Relaxed structures from a DFT study of the reaction MoO2Cl2* + H* → MoO2Cl* + HCl* on Mo(321) precovered with 10.8 H per nm²

They can include metastable forms and reference structures, such as a clean host or a free molecule. Learned potentials proposed many of the starting structures, and made any amorphous part.

A slab (H12Mo66), relaxed in rev-vdW-DF2 with the first 30 atoms held:
78
Lattice="9.9571 0 0 -1.9914 11.1768 0 0 0 25" pbc="T T F"
Mo 0 0 6
Mo 7.966 1.863 6
Mo 5.974 3.726 6
Mo 3.983 5.588 6
Mo 1.991 7.451 6
Mo 0 9.314 6
Mo 2.987 0.532 6.841
Mo 0.996 2.395 6.841
Mo 8.961 4.258 6.841
Mo 6.97 6.121 6.841
Mo 4.978 7.983 6.841
Mo 2.987 9.846 6.841
Mo 5.974 1.065 7.683
Mo 3.983 2.927 7.683
Mo 1.991 4.79 7.683
Mo 0 6.653 7.683
Mo 7.966 8.516 7.683
Mo 5.974 10.379 7.683
Mo 8.961 1.597 8.525
Mo 6.97 3.46 8.525
Mo 4.978 5.322 8.525
Mo 2.987 7.185 8.525
Mo 0.996 9.048 8.525
Mo -0.996 10.911 8.525
Mo 3.983 0.266 9.366
Mo 1.991 2.129 9.366
Mo 0 3.992 9.366
Mo 7.966 5.854 9.366
Mo 5.974 7.717 9.366
Mo 3.983 9.58 9.366
Mo 6.995 0.802 10.232
Mo 5.009 2.656 10.226
Mo 3.011 4.524 10.21
Mo 1.009 6.393 10.206
Mo -0.986 8.252 10.215
Mo 6.984 10.12 10.221
Mo 2.016 8.758 11.05
Mo 0.042 1.315 11.069
Mo 8.003 3.164 11.066
Mo 6.02 5.042 11.063
Mo 4.012 6.901 11.051
Mo 0.043 10.629 11.063
Mo 3.014 1.873 11.903
Mo 1.01 3.724 11.862
Mo -0.964 5.58 11.91
Mo 6.983 7.454 11.873
Mo 4.985 9.305 11.868
Mo 3.016 11.161 11.918
Mo 1.987 6.053 12.748
Mo 7.968 0.483 12.803
Mo 5.973 2.385 12.809
Mo 4.004 4.233 12.754
Mo 0.004 7.946 12.762
Mo 7.965 9.788 12.767
Mo 1 1.075 13.5
Mo 9.004 2.967 13.54
Mo 6.986 4.874 13.478
Mo 4.969 6.637 13.457
Mo 2.964 8.452 13.484
Mo 0.953 10.385 13.546
H 9.163 1.23 14.291
Mo 3.87 1.62 14.271
H 7.187 3.131 14.255
Mo 1.955 3.447 14.301
Mo -0.046 5.333 14.284
Mo 7.918 7.168 14.326
H 1.126 8.597 14.269
Mo 5.922 8.957 14.291
H -0.884 10.512 14.313
Mo 3.881 10.852 14.316
H 5.763 1.577 14.677
H 5.72 10.882 14.724
H 4.059 9.108 15.076
H 2.072 11.026 15.098
H 0.161 3.651 15.192
H 3.033 2.621 15.626
H -0.865 6.406 15.615
H 6.997 8.159 15.639
